Relaxed structures: CsCuF3

Films of CsCuF3 with (101) faces were cut to different thicknesses. Each has the bulk's composition, and bare surfaces. Indices refer to the conventional cell of the ordered crystal (P4/mbm). The in-plane lattice was held at the bulk's, and all atoms relaxed.

The (101) surface of CsCuF3 (P4/mbm), 6.7 Å film, spin-polarized, relaxed in r2SCAN:
20
Lattice="6.3991 0 0 0 7.5305 0 0 0 19.3682" pbc="T T F"
F 4.334 5.814 6.519
Cs 3.248 3.019 7.048
F 0.021 2.764 7.237
Cu 3.452 6.905 7.646
F 4.902 0.663 8.085
F 2.045 0.418 8.159
Cs 0.063 5.424 8.487
Cu 6.38 1.78 8.79
F 3.043 5.45 8.934
F 1.307 2.876 9.596
F 4.507 3.343 9.772
F 6.243 0.769 10.434
Cu 3.181 4.44 10.578
Cs 3.263 0.795 10.881
F 5.244 5.801 11.209
F 1.702 5.556 11.283
Cu 0.253 6.844 11.723
F 3.221 3.455 12.131
Cs 0.048 3.2 12.32
F 1.134 0.405 12.849

The (101) surface of CsCuF3 (P4/mbm), 6.7 Å film, spin-polarized, relaxed in PBEsol (doubtful):
20
Lattice="6.4436 0 0 0 7.5398 0 0 0 19.3682" pbc="T T F"
F 4.415 5.738 6.593
Cs 3.269 3.023 7.097
F 6.392 2.791 7.262
Cu 3.495 6.892 7.618
F 2.133 0.44 8.128
F 4.979 0.678 8.057
Cs 0.074 5.459 8.527
Cu 6.373 1.772 8.776
F 3.08 5.484 9.018
F 1.23 2.863 9.57
F 4.451 3.364 9.798
F 6.302 0.743 10.35
Cu 3.151 4.455 10.592
Cs 3.295 0.768 10.841
F 5.355 5.787 11.24
F 1.758 5.549 11.311
Cu 0.273 6.874 11.75
F 3.171 3.435 12.106
Cs 0.047 3.203 12.271
F 1.193 0.489 12.775

The (101) surface of CsCuF3 (P4/mbm), 8.4 Å film, spin-polarized, relaxed in r2SCAN:
25
Lattice="6.3991 0 0 0 7.5305 0 0 0 21.0413" pbc="T T F"
F 4.606 5.787 6.466
Cs 3.348 3.066 6.994
F 0.009 2.84 7.361
Cu 3.597 6.888 7.451
F 2.152 0.403 7.791
F 5.007 0.656 8.113
Cs 0.121 5.528 8.713
F 3.15 5.493 8.828
Cu 0.015 1.81 8.88
F 1.358 2.908 9.649
F 4.51 3.373 9.798
F 0 0.719 10.521
Cs 3.2 0.719 10.521
Cu 3.2 4.485 10.521
F 1.889 5.596 11.243
F 5.041 6.061 11.392
F 3.249 3.476 12.214
Cu 6.384 7.159 12.162
Cs 6.278 3.441 12.328
F 1.392 0.782 12.929
F 4.247 1.036 13.25
Cu 2.802 2.082 13.59
F 6.39 6.129 13.68
Cs 3.051 5.903 14.047
F 1.793 3.182 14.576

The (101) surface of CsCuF3 (P4/mbm), 8.4 Å film, spin-polarized, relaxed in PBEsol (doubtful):
25
Lattice="6.4436 0 0 0 7.5398 0 0 0 21.0413" pbc="T T F"
F 4.654 5.691 6.514
Cs 3.436 3.02 7.032
F 6.4 2.805 7.397
Cu 3.611 6.832 7.422
F 2.225 0.398 7.796
F 5.11 0.631 8.188
Cs 0.142 5.513 8.687
Cu 6.436 1.765 8.905
F 3.218 5.493 8.906
F 1.294 2.858 9.656
F 4.519 3.388 9.819
F 0 0.72 10.521
Cs 3.222 0.72 10.521
Cu 3.222 4.49 10.521
F 1.925 5.592 11.222
F 5.15 6.122 11.385
F 3.225 3.488 12.135
Cu 0.008 7.215 12.136
Cs 6.301 3.467 12.354
F 1.334 0.809 12.854
F 4.219 1.042 13.245
Cu 2.833 2.148 13.619
F 0.043 6.175 13.644
Cs 3.008 5.96 14.009
F 1.79 3.289 14.527

The (101) surface of CsCuF3 (P4/mbm), 8.4 Å film, spin-polarized, relaxed in HSE06:
25
Lattice="6.5637 0 0 0 7.6711 0 0 0 21.0413" pbc="T T F"
F 4.788 5.817 6.488
Cs 3.551 3.078 6.947
F 6.505 2.832 7.36
Cu 3.786 6.948 7.458
F 2.37 0.379 7.727
F 5.198 0.581 8.13
Cs 0.184 5.546 8.683
F 3.223 5.549 8.798
Cu 0.006 1.797 8.876
F 1.334 2.9 9.643
F 4.576 3.436 9.818
F 0 0.733 10.521
Cs 3.282 0.733 10.521
Cu 3.282 4.568 10.521
F 1.988 5.7 11.223
F 5.23 6.236 11.398
F 3.34 3.588 12.243
Cu 6.558 7.34 12.165
Cs 6.38 3.591 12.359
F 1.366 0.884 12.911
F 4.194 1.087 13.315
Cu 2.777 2.188 13.583
F 0.059 6.304 13.681
Cs 3.013 6.058 14.095
F 1.776 3.32 14.554

The (101) surface of CsCuF3 (P4/mbm), 10.0 Å film, spin-polarized, relaxed in r2SCAN:
30
Lattice="6.3991 0 0 0 7.5305 0 0 0 22.7143" pbc="T T F"
F 4.448 5.801 6.507
Cs 3.275 3.081 7.034
F 6.326 2.808 7.264
Cu 3.471 6.91 7.52
F 2.028 0.428 7.89
F 4.914 0.66 8.087
Cs 0.056 5.499 8.656
Cu 0.019 1.736 8.752
F 3.065 5.541 8.918
F 1.344 2.868 9.491
F 4.433 3.453 9.846
F 0.009 0.644 10.388
Cs 3.188 0.831 10.643
Cu 3.181 4.581 10.627
F 1.838 5.676 11.327
F 5.038 6.043 11.387
Cs 6.388 3.358 12.071
Cu 6.381 7.139 12.087
F 3.208 3.544 12.326
F 1.233 0.735 12.868
F 4.543 1.32 13.223
F 6.264 6.178 13.796
Cu 3.218 2.452 13.962
Cs 3.256 6.22 14.058
F 1.714 3.529 14.627
F 5.228 3.76 14.825
Cu 0.272 4.809 15.194
F 3.127 1.381 15.451
Cs 0.075 1.108 15.68
F 1.248 5.918 16.207

The (101) surface of CsCuF3 (P4/mbm), 10.0 Å film, spin-polarized, relaxed in PBEsol (doubtful):
30
Lattice="6.4436 0 0 0 7.5398 0 0 0 22.7143" pbc="T T F"
F 4.565 5.742 6.567
Cs 3.313 3.085 7.107
F 6.294 2.79 7.324
Cu 3.554 6.9 7.494
F 2.142 0.441 7.856
F 5 0.627 8.097
Cs 0.076 5.483 8.687
Cu 6.404 1.711 8.788
F 3.077 5.523 8.947
F 1.278 2.815 9.51
F 4.428 3.423 9.898
F 6.431 0.639 10.365
Cs 3.171 0.795 10.621
Cu 3.186 4.58 10.644
F 1.85 5.666 11.347
F 5.072 6.068 11.367
Cs 6.393 3.399 12.094
Cu 6.408 7.154 12.07
F 3.21 3.554 12.35
F 1.207 0.77 12.816
F 4.499 1.379 13.204
F 6.298 6.211 13.767
Cu 3.182 2.483 13.926
Cs 3.297 6.251 14.027
F 1.779 3.566 14.617
F 5.364 3.752 14.858
Cu 0.333 4.833 15.22
F 3.073 1.404 15.39
Cs 0.091 1.109 15.607
F 1.343 5.991 16.147

The (101) surface of CsCuF3 (P4/mbm), 11.7 Å film, spin-polarized, relaxed in r2SCAN:
35
Lattice="6.3991 0 0 0 7.5305 0 0 0 24.3873" pbc="T T F"
F 4.538 5.849 6.456
Cs 3.346 3.089 6.975
F 6.39 2.846 7.315
Cu 3.558 6.938 7.486
F 2.118 0.45 7.872
F 4.98 0.687 8.12
Cs 0.096 5.556 8.673
Cu 0.041 1.814 8.832
F 3.135 5.504 8.82
F 1.403 2.934 9.554
F 4.5 3.408 9.784
F 0.033 0.733 10.474
Cu 3.157 4.48 10.491
Cs 3.204 0.804 10.611
F 1.853 5.626 11.176
F 5.126 6.115 11.449
Cs 0 3.469 12.194
F 3.2 3.469 12.194
Cu 0 7.234 12.194
F 1.273 0.823 12.938
F 4.546 1.312 13.212
Cs 3.196 6.134 13.776
Cu 3.242 2.459 13.896
F 6.366 6.205 13.913
F 1.899 3.531 14.603
F 4.996 4.005 14.833
F 3.264 1.435 15.567
Cu 6.358 5.124 15.555
Cs 6.303 1.383 15.714
F 1.419 6.252 16.267
F 4.281 6.489 16.515
Cu 2.841 0.001 16.901
F 0.009 4.092 17.072
Cs 3.053 3.849 17.412
F 1.861 1.09 17.931

The (101) surface of CsCuF3 (P4/mbm), 11.7 Å film, spin-polarized, relaxed in PBEsol (doubtful):
35
Lattice="6.4436 0 0 0 7.5398 0 0 0 24.3873" pbc="T T F"
F 4.623 5.727 6.532
Cs 3.392 3.042 7.047
F 6.356 2.805 7.364
Cu 3.603 6.866 7.468
F 2.207 0.415 7.858
F 5.063 0.635 8.153
Cs 0.119 5.521 8.696
Cu 6.438 1.752 8.853
F 3.188 5.487 8.9
F 1.335 2.851 9.557
F 4.496 3.376 9.844
F 0.021 0.705 10.45
Cu 3.192 4.469 10.534
Cs 3.203 0.757 10.593
F 1.889 5.582 11.212
F 5.176 6.118 11.484
Cs 0 3.474 12.194
F 3.222 3.474 12.194
Cu 0 7.243 12.194
F 1.267 0.829 12.903
F 4.554 1.366 13.175
Cs 3.24 6.19 13.794
Cu 3.252 2.478 13.853
F 6.422 6.242 13.937
F 1.947 3.571 14.544
F 5.109 4.096 14.831
F 3.256 1.46 15.488
Cu 0.006 5.195 15.534
Cs 6.325 1.426 15.691
F 1.38 6.312 16.234
F 4.237 6.532 16.529
Cu 2.84 0.081 16.919
F 0.087 4.142 17.024
Cs 3.052 3.905 17.34
F 1.821 1.22 17.855
